Relaxed structures from a DFT study of a vacancy of O next to interstitial H in In2O3 (Ia-3)

They can include metastable forms and reference structures, such as a clean host or a free molecule. Learned potentials proposed many of the starting structures, and made any amorphous part.

A periodic cell (HIn64O95, charge +3), relaxed in HSE06:
160
Lattice="-10.1395 0 10.1395 -10.1395 0 -10.1395 0 -10.1395 -10.1395" pbc="T T T"
O -8.95 -9.048 -16.765
O -11.691 -8.98 -16.51
In -10.137 -7.596 -15.557
In -7.583 -9.805 -15.194
O -13.606 -8.928 -14.128
O -9.039 -8.583 -14.029
O -11.262 -6.629 -14.035
O -6.269 -9.019 -13.65
In -9.788 -10.138 -12.658
In -12.667 -7.593 -12.662
In -7.621 -7.607 -12.68
In -10.481 -5.068 -12.667
O -11.332 -9.018 -11.709
O -8.948 -6.19 -11.704
O -14.096 -8.581 -11.354
O -8.57 -8.946 -11.251
O -3.97 -8.601 -11.33
O -6.189 -6.642 -11.344
O -11.7 -6.253 -11.254
O -11.259 -3.48 -11.327
In -10.139 -7.604 -10.477
In -2.641 -9.899 -10.207
In -12.683 -4.727 -10.157
In -12.671 -9.797 -10.148
In -7.612 -5.417 -10.144
In -15.209 -7.611 -9.81
In -5.068 -7.574 -9.821
In -10.101 -2.543 -9.819
O -6.599 -8.931 -9.057
O -16.78 -8.944 -9.031
O -3.479 -6.292 -9.014
O -13.669 -6.243 -9.025
O -8.568 -3.882 -9.022
O -11.652 -1.021 -8.953
O -11.255 -8.569 -8.944
O -9.02 -6.634 -8.937
O -14.083 -3.48 -8.93
O -14.015 -9.009 -8.585
O -3.729 -9.036 -8.562
O -16.456 -6.187 -8.587
O -6.248 -6.185 -8.581
O -11.312 -3.916 -8.594
O -8.914 -1.147 -8.583
In -15.541 -10.134 -7.606
In -10.479 -10.133 -7.606
In -5.556 -10.121 -7.635
In -17.751 -7.627 -7.615
In -12.674 -7.591 -7.612
In -7.611 -7.579 -7.599
In -14.895 -5.074 -7.617
In -9.785 -5.064 -7.595
In -4.748 -5.022 -7.617
In -12.633 -2.61 -7.605
In -7.566 -2.555 -7.616
In -2.679 -7.525 -7.47
In -10.357 -0.202 -7.433
O -13.832 -0.846 -6.856
O -8.922 -9.034 -6.634
O -1.24 -6.212 -6.637
O -11.347 -6.149 -6.628
O -16.429 -3.987 -6.621
O -6.266 -3.951 -6.627
O -16.33 -8.567 -6.269
O -6.183 -8.577 -6.281
O -14.102 -6.596 -6.266
O -9.023 -3.487 -6.268
O -11.701 -8.922 -6.188
O -4.035 -6.577 -6.225
O -18.745 -6.28 -6.224
O -8.581 -6.263 -6.172
O -3.502 -3.863 -6.188
O -13.682 -3.795 -6.173
O -11.293 -1.631 -6.2
O -6.631 -1.191 -6.193
In -10.145 -7.602 -5.407
In -5.067 -2.521 -5.41
In -15.28 -2.626 -5.338
In -7.609 -9.807 -5.066
In -12.689 -5.41 -5.068
In -17.792 -4.762 -5.059
In -7.6 -4.721 -5.07
In -2.557 -5.373 -5.031
In -12.605 -0.321 -4.993
In -15.217 -7.595 -4.734
In -5.085 -7.601 -4.707
In -10.114 -2.572 -4.684
O -16.796 -6.278 -3.963
O -6.631 -6.262 -3.962
O -11.719 -3.883 -3.96
O -14.085 -1.55 -3.981
O -13.634 -8.935 -3.928
O -9.036 -8.575 -3.858
O -1.559 -3.856 -3.948
O -6.183 -3.5 -3.875
O -3.946 -1.558 -3.88
O -8.576 -1.195 -3.95
O -11.264 -6.654 -3.845
O -16.359 -3.546 -3.838
O -6.247 -9.034 -3.53
O -14.026 -6.182 -3.502
O -3.874 -6.189 -3.493
O -19.099 -3.951 -3.5
O -8.94 -3.966 -3.499
O -11.322 -1.128 -3.483
In -7.568 -7.604 -2.566
In -2.54 -2.547 -2.552
In -4.76 -0.019 -2.572
In -12.703 -7.59 -2.516
In -15.567 -5.087 -2.52
In -10.494 -5.056 -2.55
In -5.411 -5.065 -2.54
In -12.681 -2.551 -2.539
In -17.754 -2.549 -2.52
In -7.602 -2.535 -2.536
In -14.857 -0.001 -2.549
O -8.902 -6.137 -1.597
O -14.013 -3.964 -1.573
O -3.877 -3.963 -1.563
O -16.392 -1.122 -1.592
O -6.27 -1.118 -1.56
O -11.304 -9.023 -1.31
O -6.182 -6.636 -1.201
O -11.255 -3.518 -1.199
O -9.028 -1.579 -1.19
O -19.146 -1.547 -1.187
O -13.637 -1.197 -1.16
O -8.537 -8.939 -1.15
O -11.699 -6.281 -1.102
O -16.776 -3.877 -1.102
O -6.637 -3.873 -1.115
O -3.541 -1.249 -1.133
In -10.041 -7.53 -0.493
In -15.203 -2.538 -0.356
In -5.094 -2.562 -0.345
In -7.586 -5.406 -0.013
In -12.669 -4.716 0.005
In -7.62 -0.354 -0.015
In -17.702 -0.343 -0.017
In -10.145 -2.54 0.344
O -8.592 -3.937 1.12
O -11.702 -1.193 1.111
O -9.186 -6.777 1.218
O -14.088 -3.509 1.186
O -16.305 -1.562 1.183
O -6.199 -1.578 1.203
O -11.342 -3.952 1.571
O -8.931 -1.136 1.579
In -9.833 -5.083 2.53
In -7.62 -2.574 2.537
In -12.672 -2.517 2.542
H -3.266 -0.18 2.701
O -14.007 -1.101 3.507
O -9.037 -3.519 3.878
O -11.25 -1.547 3.89
O -6.544 -1.223 3.972
In -12.667 -0.322 5.069
In -10.138 -2.518 5.415
O -8.562 -1.202 6.179
O -11.338 -1.067 6.677
In -9.78 -0.005 7.619

A periodic cell (HIn64O95, charge +3), relaxed in DD-r2SCAN (23.2% exact exchange):
160
Lattice="-10.079 0 10.079 -10.079 0 -10.079 0 -10.079 -10.079" pbc="T T T"
O -8.894 -8.996 -16.664
O -11.624 -8.93 -16.414
In -10.078 -7.552 -15.463
In -7.537 -9.748 -15.102
O -13.524 -8.871 -14.049
O -8.989 -8.533 -13.943
O -11.194 -6.591 -13.949
O -6.234 -8.969 -13.566
In -7.575 -7.562 -12.605
In -12.594 -7.547 -12.586
In -10.418 -5.038 -12.592
O -11.268 -8.968 -11.64
O -8.893 -6.15 -11.636
O -3.95 -8.553 -11.263
O -14.017 -8.53 -11.288
O -6.15 -6.603 -11.279
O -11.191 -3.459 -11.262
O -8.52 -8.891 -11.181
O -11.63 -6.218 -11.184
In -10.079 -7.559 -10.414
In -2.629 -9.844 -10.143
In -12.596 -9.741 -10.087
In -7.566 -5.384 -10.085
In -12.607 -4.701 -10.095
In -15.119 -7.567 -9.751
In -5.04 -7.531 -9.763
In -10.043 -2.528 -9.762
O -16.682 -8.889 -8.978
O -6.564 -8.875 -9.005
O -3.457 -6.26 -8.964
O -13.587 -6.209 -8.973
O -8.516 -3.857 -8.973
O -11.186 -8.518 -8.888
O -8.969 -6.594 -8.883
O -14.001 -3.46 -8.873
O -11.587 -1.02 -8.895
O -13.929 -8.96 -8.534
O -3.717 -8.988 -8.508
O -16.361 -6.148 -8.533
O -6.213 -6.146 -8.531
O -11.245 -3.898 -8.545
O -8.859 -1.137 -8.534
In -15.448 -10.074 -7.561
In -10.416 -10.073 -7.561
In -5.519 -10.058 -7.591
In -17.644 -7.581 -7.566
In -12.599 -7.547 -7.566
In -7.566 -7.534 -7.555
In -14.807 -5.044 -7.57
In -9.727 -5.035 -7.551
In -4.72 -4.993 -7.571
In -12.555 -2.599 -7.556
In -7.52 -2.541 -7.572
In -2.663 -7.483 -7.428
In -10.292 -0.202 -7.388
O -13.754 -0.854 -6.8
O -8.868 -8.983 -6.595
O -1.235 -6.174 -6.597
O -11.281 -6.11 -6.589
O -16.331 -3.963 -6.583
O -6.231 -3.931 -6.588
O -16.229 -8.517 -6.232
O -6.142 -8.523 -6.246
O -14.021 -6.561 -6.23
O -4.013 -6.537 -6.191
O -18.632 -6.243 -6.181
O -8.973 -3.464 -6.235
O -11.225 -1.624 -6.162
O -6.595 -1.187 -6.154
O -11.632 -8.868 -6.148
O -8.53 -6.227 -6.133
O -13.598 -3.776 -6.131
O -3.481 -3.838 -6.149
In -10.085 -7.557 -5.375
In -5.038 -2.508 -5.378
In -15.184 -2.604 -5.31
In -7.563 -9.749 -5.036
In -12.614 -5.38 -5.036
In -2.542 -5.342 -5.003
In -17.683 -4.732 -5.028
In -7.555 -4.694 -5.04
In -12.526 -0.319 -4.96
In -15.125 -7.552 -4.705
In -5.056 -7.555 -4.679
In -10.054 -2.559 -4.655
O -14.001 -1.54 -3.951
O -13.553 -8.882 -3.906
O -16.695 -6.243 -3.942
O -6.594 -6.227 -3.94
O -11.649 -3.86 -3.937
O -1.55 -3.833 -3.928
O -3.927 -1.551 -3.856
O -8.525 -1.192 -3.929
O -8.986 -8.524 -3.833
O -11.195 -6.618 -3.819
O -16.256 -3.522 -3.816
O -6.144 -3.479 -3.849
O -6.213 -8.984 -3.508
O -13.94 -6.145 -3.479
O -3.85 -6.149 -3.471
O -18.983 -3.93 -3.478
O -8.884 -3.947 -3.477
O -11.254 -1.121 -3.458
In -4.733 -0.021 -2.555
In -7.524 -7.56 -2.549
In -12.627 -7.549 -2.5
In -15.473 -5.056 -2.506
In -10.43 -5.029 -2.534
In -5.38 -5.036 -2.524
In -17.648 -2.534 -2.507
In -12.605 -2.538 -2.523
In -7.558 -2.522 -2.52
In -2.527 -2.534 -2.538
In -14.769 -0.002 -2.535
In -9.73 0.001 -2.502
O -8.849 -6.102 -1.584
O -13.927 -3.945 -1.564
O -3.854 -3.944 -1.553
O -16.296 -1.113 -1.583
O -6.236 -1.11 -1.55
O -11.241 -8.976 -1.303
O -6.144 -6.598 -1.194
O -11.185 -3.499 -1.192
O -8.977 -1.571 -1.184
O -19.036 -1.538 -1.183
O -8.488 -8.884 -1.138
O -11.631 -6.248 -1.091
O -16.676 -3.852 -1.094
O -6.6 -3.85 -1.105
O -13.555 -1.193 -1.149
O -3.52 -1.248 -1.123
In -9.985 -7.49 -0.485
In -15.112 -2.524 -0.354
In -5.065 -2.549 -0.341
In -7.544 -5.376 -0.011
In -12.593 -4.69 0.005
In -7.575 -0.351 -0.014
In -17.597 -0.341 -0.018
In -10.085 -2.527 0.343
O -8.541 -3.912 1.113
O -11.632 -1.189 1.102
O -9.136 -6.739 1.217
O -14.007 -3.489 1.18
O -16.205 -1.553 1.177
O -6.157 -1.568 1.199
O -11.278 -3.933 1.564
O -8.876 -1.126 1.571
In -9.775 -5.052 2.519
In -7.574 -2.557 2.523
In -12.597 -2.503 2.526
H -3.242 -0.197 2.701
O -13.923 -1.093 3.486
O -8.986 -3.497 3.853
O -11.181 -1.539 3.864
O -6.507 -1.214 3.95
In -12.593 -0.321 5.038
In -10.079 -2.504 5.383
O -8.512 -1.196 6.139
O -11.275 -1.059 6.637
In -9.725 -0.005 7.573

A periodic cell (HIn64O95, charge +3), relaxed in r2SCAN:
160
Lattice="-10.1569 0 10.1569 -10.1569 0 -10.1569 0 -10.1569 -10.1569" pbc="T T T"
O -8.962 -9.061 -16.794
O -11.713 -8.997 -16.538
In -10.155 -7.611 -15.583
In -7.596 -9.824 -15.219
O -13.628 -8.942 -14.154
O -9.056 -8.598 -14.052
O -11.282 -6.643 -14.058
O -6.281 -9.036 -13.669
In -12.691 -7.606 -12.684
In -7.634 -7.621 -12.702
In -10.5 -5.077 -12.689
O -11.353 -9.036 -11.731
O -8.963 -6.199 -11.726
O -14.123 -8.596 -11.374
O -6.2 -6.656 -11.364
O -8.585 -8.961 -11.269
O -3.98 -8.617 -11.349
O -11.722 -6.266 -11.272
O -11.279 -3.486 -11.348
In -10.157 -7.618 -10.495
In -2.649 -9.917 -10.221
In -12.694 -9.816 -10.165
In -7.625 -5.426 -10.162
In -12.705 -4.736 -10.173
In -15.236 -7.625 -9.826
In -5.079 -7.589 -9.837
In -10.122 -2.547 -9.837
O -6.618 -8.945 -9.074
O -16.811 -8.959 -9.045
O -11.274 -8.583 -8.959
O -9.038 -6.646 -8.953
O -13.691 -6.256 -9.041
O -3.484 -6.304 -9.032
O -8.582 -3.887 -9.04
O -11.677 -1.029 -8.968
O -14.108 -3.484 -8.944
O -3.751 -9.055 -8.573
O -14.038 -9.028 -8.599
O -16.483 -6.197 -8.598
O -6.26 -6.195 -8.595
O -11.331 -3.927 -8.609
O -8.928 -1.147 -8.599
In -15.568 -10.153 -7.619
In -10.498 -10.151 -7.62
In -5.564 -10.137 -7.648
In -17.779 -7.638 -7.624
In -12.697 -7.605 -7.624
In -7.625 -7.593 -7.613
In -14.919 -5.082 -7.629
In -9.803 -5.073 -7.609
In -4.755 -5.033 -7.629
In -12.653 -2.616 -7.616
In -7.579 -2.561 -7.63
In -2.678 -7.541 -7.49
In -10.374 -0.197 -7.45
O -13.861 -0.857 -6.855
O -8.939 -9.05 -6.646
O -11.367 -6.16 -6.641
O -1.241 -6.222 -6.65
O -16.456 -3.993 -6.633
O -6.278 -3.961 -6.64
O -16.356 -8.582 -6.279
O -6.193 -8.588 -6.291
O -14.128 -6.612 -6.277
O -9.04 -3.491 -6.281
O -11.724 -8.938 -6.197
O -4.04 -6.591 -6.239
O -18.774 -6.29 -6.23
O -8.594 -6.274 -6.182
O -3.507 -3.87 -6.198
O -13.702 -3.806 -6.181
O -11.311 -1.635 -6.212
O -6.646 -1.195 -6.203
In -10.163 -7.616 -5.417
In -15.302 -2.627 -5.351
In -5.077 -2.528 -5.42
In -7.622 -9.825 -5.074
In -12.712 -5.422 -5.075
In -17.82 -4.768 -5.066
In -7.614 -4.73 -5.079
In -2.562 -5.386 -5.042
In -12.624 -0.322 -5
In -15.242 -7.61 -4.74
In -5.094 -7.615 -4.716
In -10.131 -2.577 -4.693
O -16.825 -6.29 -3.971
O -6.646 -6.274 -3.97
O -11.739 -3.891 -3.968
O -1.563 -3.865 -3.957
O -14.109 -1.555 -3.984
O -8.59 -1.199 -3.957
O -13.657 -8.953 -3.935
O -9.054 -8.59 -3.864
O -11.283 -6.67 -3.851
O -6.193 -3.506 -3.88
O -3.955 -1.565 -3.887
O -16.385 -3.549 -3.845
O -6.26 -9.052 -3.533
O -14.048 -6.195 -3.504
O -3.882 -6.2 -3.497
O -19.132 -3.959 -3.503
O -8.954 -3.976 -3.503
O -11.34 -1.133 -3.485
In -7.584 -7.618 -2.569
In -10.511 -5.068 -2.553
In -2.547 -2.554 -2.557
In -14.882 -0.002 -2.554
In -4.769 -0.022 -2.575
In -12.723 -7.609 -2.519
In -15.593 -5.097 -2.525
In -5.423 -5.076 -2.544
In -17.784 -2.553 -2.525
In -12.704 -2.558 -2.544
In -7.616 -2.542 -2.54
In -9.805 0 -2.522
O -8.92 -6.152 -1.599
O -14.036 -3.975 -1.577
O -3.886 -3.973 -1.566
O -16.421 -1.123 -1.596
O -6.283 -1.121 -1.563
O -11.329 -9.046 -1.322
O -6.194 -6.651 -1.202
O -11.273 -3.525 -1.201
O -19.182 -1.552 -1.191
O -9.046 -1.584 -1.193
O -13.659 -1.202 -1.159
O -8.553 -8.954 -1.146
O -11.721 -6.295 -1.099
O -16.806 -3.884 -1.103
O -6.653 -3.882 -1.115
O -3.547 -1.255 -1.135
In -10.065 -7.55 -0.484
In -15.229 -2.543 -0.357
In -5.105 -2.569 -0.345
In -7.604 -5.42 -0.01
In -12.69 -4.725 0.004
In -7.634 -0.355 -0.014
In -17.733 -0.344 -0.018
In -10.163 -2.547 0.345
O -8.605 -3.941 1.123
O -11.724 -1.197 1.111
O -9.196 -6.784 1.224
O -14.113 -3.514 1.188
O -16.332 -1.567 1.186
O -6.207 -1.582 1.206
O -11.363 -3.961 1.576
O -8.946 -1.136 1.584
In -9.848 -5.089 2.538
In -7.632 -2.576 2.544
In -12.694 -2.523 2.545
H -3.271 -0.192 2.717
O -14.032 -1.104 3.512
O -9.054 -3.523 3.885
O -11.269 -1.552 3.895
O -6.559 -1.224 3.981
In -12.69 -0.325 5.077
In -10.157 -2.523 5.426
O -8.577 -1.205 6.19
O -11.361 -1.071 6.689
In -9.8 -0.006 7.632
